Relaxed structures from a DFT study of an ordered monolayer of the thiol C4H10S (R-SH → RS* + ½ H2, R = butyl) on bare Co(0001)

They can include metastable forms, forms that only their symmetry keeps from distorting, and reference structures, such as a clean host or a free molecule. Many lattices were held, and may come from another functional. Learned potentials proposed many of the starting structures, and made any amorphous part.

A slab (8 C, 28 Co, 18 H and 2 S atoms, net moment 45.1 μB), relaxed in rev-vdW-DF2 with the first 14 atoms held:
56
Lattice="-8.6217 -2.1333 0 0 -4.2666 0 0 0 30" pbc="T T F"
Co -6.158 -4.978 1
Co -3.695 -4.978 1
Co -7.39 -2.844 1
Co -4.927 -2.844 1
Co -2.463 -2.844 1
Co 0 -2.844 1
Co -1.232 -0.711 1
Co -7.39 -5.689 3.001
Co -6.158 -3.556 3.001
Co -3.695 -3.555 3.001
Co -1.232 -3.555 3.001
Co -4.927 -1.422 3.001
Co -2.463 -1.422 3.001
Co 0 -1.422 3.001
Co -6.16 -4.989 5.012
Co -3.705 -4.971 5.025
Co -2.463 -2.852 5.033
Co -7.402 -2.839 5.03
Co -4.915 -2.84 5.035
Co -1.227 -0.714 5.036
Co -8.608 -4.971 5.052
Co -6.154 -3.566 6.915
Co -2.467 -1.392 6.943
Co -7.384 -5.725 7.014
Co -1.223 -3.552 6.972
Co -3.681 -3.546 7.003
Co -4.951 -1.417 6.987
Co -0.025 -1.428 7.023
S -8.225 -4.801 8.845
S -3.996 -2.248 8.789
H -1.316 -4.364 9.418
H -5.715 -3.816 9.532
C -0.841 -3.524 9.958
C -5.184 -2.985 10.026
H -1.618 -2.773 10.174
H -5.91 -2.187 10.249
H -8.024 -2.655 10.945
H -3.731 -4.26 10.964
C -0.13 -4.003 11.218
C -4.432 -3.458 11.258
H -8.173 -5.298 11.652
H -3.818 -2.629 11.659
H -1.684 -1.112 11.835
H -5.98 -4.801 11.945
C -1.104 -0.276 12.271
C -5.379 -3.966 12.35
H -1.839 -3.757 12.518
H -6.097 -3.166 12.606
H -8.302 -3.674 13.345
H -3.936 -5.231 13.395
C -0.406 -0.738 13.55
C -4.651 -4.421 13.615
H -8.478 -6.306 14.022
H -4.083 -3.59 14.066
H -1.13 -1.119 14.288
H -5.357 -4.793 14.374

A slab (8 C, 28 Co, 18 H and 2 S atoms, net moment 45.1 μB), relaxed in rev-vdW-DF2 with the first 14 atoms held:
56
Lattice="-8.6217 -2.1333 0 0 -4.2666 0 0 0 30" pbc="T T F"
Co -6.158 -4.978 1
Co -3.695 -4.978 1
Co -7.39 -2.844 1
Co -4.927 -2.844 1
Co -2.463 -2.844 1
Co 0 -2.844 1
Co -1.232 -0.711 1
Co -7.39 -5.689 3.001
Co -6.158 -3.556 3.001
Co -3.695 -3.555 3.001
Co -1.232 -3.555 3.001
Co -4.927 -1.422 3.001
Co -2.463 -1.422 3.001
Co 0 -1.422 3.001
Co -8.615 -4.975 5.028
Co -6.163 -4.964 5.026
Co -3.681 -4.971 5.027
Co -4.923 -2.842 5.012
Co -2.459 -2.842 5.035
Co -1.22 -0.714 5.044
Co -7.393 -2.831 5.05
Co -4.913 -1.418 6.923
Co -7.343 -5.679 7.016
Co -8.608 -3.597 7.016
Co -6.165 -3.545 6.975
Co -3.756 -3.545 6.983
Co -1.207 -3.539 6.969
Co -2.458 -1.394 6.991
S -2.516 -4.154 8.692
S -7.63 -2.687 8.833
H -5.669 -4.125 9.303
C -6.28 -3.432 9.907
H -3.487 -1.707 9.953
H -5.64 -2.584 10.206
H -1.725 -1.569 10.231
C -2.671 -1.003 10.18
H -7.661 -4.857 10.728
C -6.904 -4.144 11.101
H -3.785 -3.763 11.243
C -2.941 -4.45 11.433
H -6.114 -4.756 11.581
H -2.065 -3.812 11.652
H -8.315 -2.614 11.678
C -7.522 -3.223 12.15
H -4.128 -1.709 12.398
H -6.755 -2.508 12.5
C -3.268 -1.059 12.645
H -2.422 -1.739 12.844
H -0.255 -2.557 13.03
C -8.093 -3.982 13.347
H -4.45 -3.854 13.742
H -7.311 -4.567 13.86
C -3.584 -4.518 13.902
H -8.537 -3.295 14.085
H -2.73 -3.885 14.196
H -3.819 -5.178 14.752

A slab (8 C, 28 Co, 18 H and 2 S atoms, net moment 45.1 μB), relaxed in rev-vdW-DF2 with the first 14 atoms held:
56
Lattice="-8.6217 -2.1333 0 0 -4.2666 0 0 0 30" pbc="T T F"
Co -6.158 -4.978 1
Co -3.695 -4.978 1
Co -7.39 -2.844 1
Co -4.927 -2.844 1
Co -2.463 -2.844 1
Co 0 -2.844 1
Co -1.232 -0.711 1
Co -7.39 -5.689 3.001
Co -6.158 -3.556 3.001
Co -3.695 -3.555 3.001
Co -1.232 -3.555 3.001
Co -4.927 -1.422 3.001
Co -2.463 -1.422 3.001
Co 0 -1.422 3.001
Co -8.602 -4.971 5.032
Co -6.155 -4.988 5.02
Co -7.397 -2.836 5.043
Co -4.916 -2.84 5.028
Co -2.458 -2.841 5.029
Co -1.224 -0.72 5.024
Co -3.694 -4.978 5.051
Co -6.171 -3.573 6.926
Co -1.222 -3.523 6.933
Co -7.371 -5.698 7.017
Co -3.673 -3.534 6.987
Co -4.943 -1.452 7.002
Co -2.446 -1.41 6.988
Co -0.006 -1.422 7.013
S -3.732 -5.045 8.726
S -8.186 -2.392 8.869
H -6.711 -4.184 9.604
H -5.942 -2.574 9.799
H -1.925 -1.884 9.939
C -6.868 -3.152 9.963
H -3.52 -2.669 10.176
C -2.987 -1.705 10.175
H -8.154 -5.457 11.441
C -7.302 -3.125 11.42
H -4.201 -4.758 11.485
H -2.478 -4.336 11.48
H -8.275 -3.634 11.526
C -3.18 -0.921 11.465
H -6.439 -5.517 11.886
C -7.41 -6.02 12.022
H -6.565 -3.698 12.006
H -3.689 -2.633 12.673
H -1.97 -2.224 12.706
C -2.985 -1.784 12.715
C -7.791 -6.029 13.499
H -0.131 -0.148 13.656
H -7.895 -5.007 13.899
C -3.205 -1.013 14.016
H -4.221 -4.852 14.055
H -2.49 -4.447 14.118
H -7.031 -2.283 14.106
H -3.085 -1.667 14.894

A slab (4 C, 16 Co, 9 H and 1 S atoms, net moment 26.1 μB), relaxed in rev-vdW-DF2 with the first 8 atoms held:
30
Lattice="2.4633 4.2666 0 -4.9267 0 0 0 0 30" pbc="T T F"
Co -2.463 1.422 1
Co 0 1.422 1
Co -1.232 3.555 1
Co 1.232 3.555 1
Co -3.695 0.711 3.001
Co -1.232 0.711 3.001
Co -2.463 2.844 3.001
Co 0 2.844 3.001
Co -2.463 1.413 5.028
Co 0 1.422 5.043
Co -1.23 3.553 5.029
Co 1.225 3.555 5.021
Co -2.467 2.838 6.934
Co -3.674 0.687 6.993
Co -1.241 0.693 6.989
Co -0.007 2.88 7
S -0.038 1.465 8.683
H -2.097 1.224 9.948
C -1.035 1.192 10.242
H 1.547 3.312 10.212
H -0.806 2.056 10.888
C 1.808 4.142 10.896
H -2.021 4.102 11.033
H 0.018 4.001 12.105
C 1.113 3.952 12.249
H -3.695 1.775 12.285
H -1.094 0.529 12.915
C 1.487 2.635 12.924
H -2.356 2.587 13.123
H 0.965 2.51 13.886

A slab (4 C, 16 Co, 9 H and 1 S atoms, net moment 26 μB), relaxed in rev-vdW-DF2 with the first 8 atoms held:
30
Lattice="-4.9267 0 0 0 -4.2666 0 0 0 30" pbc="T T F"
Co -2.463 -2.844 1
Co 0 -2.844 1
Co -3.695 -0.711 1
Co -1.232 -0.711 1
Co -3.695 -3.555 3.001
Co -1.232 -3.555 3.001
Co -2.463 -1.422 3.001
Co 0 -1.422 3.001
Co -2.464 -2.85 5.049
Co 0 -2.85 5.026
Co -3.689 -0.71 5.028
Co -1.235 -0.708 5.026
Co -4.924 -1.41 6.937
Co -3.733 -3.569 7.001
Co -1.204 -3.569 7.001
Co -2.457 -1.42 6.987
S -2.51 -2.854 8.691
H -3.326 -1 10.02
H -0.867 -0.74 10.135
C -2.693 -1.868 10.263
C -1.344 -1.459 10.828
H -0.681 -2.343 10.873
H -3.236 -2.533 10.955
H -2.162 -4.24 12.174
H -4.563 -3.958 12.182
C -1.484 -0.844 12.226
C -0.15 -0.419 12.832
H -1.977 -1.574 12.896
H -4.404 -1.282 12.957
H -0.285 -4.217 13.82

A slab (4 C, 16 Co, 9 H and 1 S atoms, net moment 26.2 μB), relaxed in rev-vdW-DF2 with the first 8 atoms held:
30
Lattice="2.4633 4.2666 0 -4.9267 0 0 0 0 30" pbc="T T F"
Co -2.463 1.422 1
Co 0 1.422 1
Co -1.232 3.555 1
Co 1.232 3.555 1
Co -3.695 0.711 3.001
Co -1.232 0.711 3.001
Co -2.463 2.844 3.001
Co 0 2.844 3.001
Co -2.461 1.421 5.024
Co -0.003 1.414 5.026
Co -1.241 3.553 5.029
Co 1.239 3.558 5.042
Co -0.001 2.844 6.934
Co -3.675 0.723 6.964
Co -1.236 0.726 7.002
Co -2.467 2.818 7.008
S 2.325 4.173 8.726
H 0.224 3.696 9.851
H -3.363 1.64 10.225
C 1.264 3.768 10.212
H -1.112 0.383 10.868
C -3.198 2.497 10.902
H -2.107 2.55 11.082
H -0.094 2.285 12.052
C 0.998 2.279 12.232
H -3.752 0.107 12.287
C -3.533 0.978 12.924
H 1.199 3.133 12.903
H -2.453 0.96 13.148
H -4.073 0.848 13.876

A slab (4 C, 20 Co, 9 H and 1 S atoms, net moment 32.3 μB), relaxed in rev-vdW-DF2 with the first 10 atoms held:
34
Lattice="-6.1583 -2.1333 0 0 -4.2666 0 0 0 30" pbc="T T F"
Co -3.695 -4.978 1
Co -4.927 -2.844 1
Co -2.463 -2.844 1
Co 0 -2.844 1
Co -1.232 -0.711 1
Co -4.927 -5.689 3.001
Co -3.695 -3.555 3.001
Co -1.232 -3.555 3.001
Co -2.463 -1.422 3.001
Co 0 -1.422 3.001
Co -6.15 -4.969 5.027
Co -3.697 -4.968 5.027
Co -2.464 -2.841 5.031
Co -1.225 -0.707 5.028
Co -4.924 -2.841 5.059
Co -2.455 -1.414 6.948
Co -4.922 -5.68 6.988
Co -3.64 -3.565 7.016
Co -1.233 -3.55 6.95
Co -0.057 -1.437 7.011
S -4.982 -2.863 8.679
H -0.92 -2.98 9.672
H -4.684 -5.335 10.26
H -1.27 -4.616 10.251
C -5.332 -1.961 10.271
C -0.636 -3.729 10.438
H -4.996 -2.644 11.068
H -2.636 -1.974 11.336
C -0.901 -3.182 11.846
H -3.029 -3.628 11.857
C -2.358 -2.772 12.042
H -0.239 -2.316 12.036
H -0.622 -3.949 12.592
H -2.548 -2.405 13.063

A slab (4 C, 20 Co, 9 H and 1 S atoms, net moment 32.3 μB), relaxed in rev-vdW-DF2 with the first 10 atoms held:
34
Lattice="-6.1583 -2.1333 0 0 -4.2666 0 0 0 30" pbc="T T F"
Co -3.695 -4.978 1
Co -4.927 -2.844 1
Co -2.463 -2.844 1
Co 0 -2.844 1
Co -1.232 -0.711 1
Co -4.927 -5.689 3.001
Co -3.695 -3.555 3.001
Co -1.232 -3.555 3.001
Co -2.463 -1.422 3.001
Co 0 -1.422 3.001
Co -6.154 -4.978 5.02
Co -4.922 -2.836 5.028
Co -2.469 -2.839 5.038
Co -1.24 -0.715 5.028
Co -3.688 -4.972 5.062
Co -1.202 -3.555 6.944
Co -0.012 -1.415 6.945
Co -4.956 -5.685 6.991
Co -3.714 -3.525 7.004
Co -2.414 -1.456 7.027
S -3.675 -5.042 8.698
H -0.338 -3.789 9.622
H -4.283 -2.612 10.123
C -4.433 -5.792 10.228
H -6.037 -4.337 10.256
C -5.895 -5.424 10.409
H -3.818 -5.422 11.064
H -2.329 -3.787 11.163
C -0.252 -3.69 11.795
H -1.878 -2.247 11.92
H -0.101 -0.508 11.945
C -1.728 -3.338 11.97
H -5.806 -5.319 12.573
H -2.123 -3.691 12.936

A slab (4 C, 20 Co, 9 H and 1 S atoms, net moment 32.3 μB), relaxed in rev-vdW-DF2 with the first 10 atoms held:
34
Lattice="-6.1583 -2.1333 0 0 -4.2666 0 0 0 30" pbc="T T F"
Co -3.695 -4.978 1
Co -4.927 -2.844 1
Co -2.463 -2.844 1
Co 0 -2.844 1
Co -1.232 -0.711 1
Co -4.927 -5.689 3.001
Co -3.695 -3.555 3.001
Co -1.232 -3.555 3.001
Co -2.463 -1.422 3.001
Co 0 -1.422 3.001
Co -3.698 -4.974 5.03
Co -4.93 -2.835 5.026
Co -2.458 -2.841 5.032
Co -1.225 -0.702 5.026
Co -6.156 -4.976 5.059
Co -4.869 -5.7 7.02
Co -1.286 -3.565 7.015
Co -3.693 -3.547 6.952
Co -2.468 -1.413 6.953
Co -0.001 -1.416 6.984
S -6.133 -5.009 8.68
H -6.004 -2.95 9.951
H -2.56 -2.441 9.976
C -5.948 -4.008 10.25
H -4.925 -4.232 10.591
H -2.312 -0.806 10.584
C -2.275 -1.872 10.881
C -0.843 -2.233 11.287
H -0.785 -3.311 11.533
H -4.302 -1.897 11.709
C -3.271 -2.144 12.008
H -0.579 -1.694 12.22
H -3.256 -3.208 12.301
H -3.03 -1.554 12.908
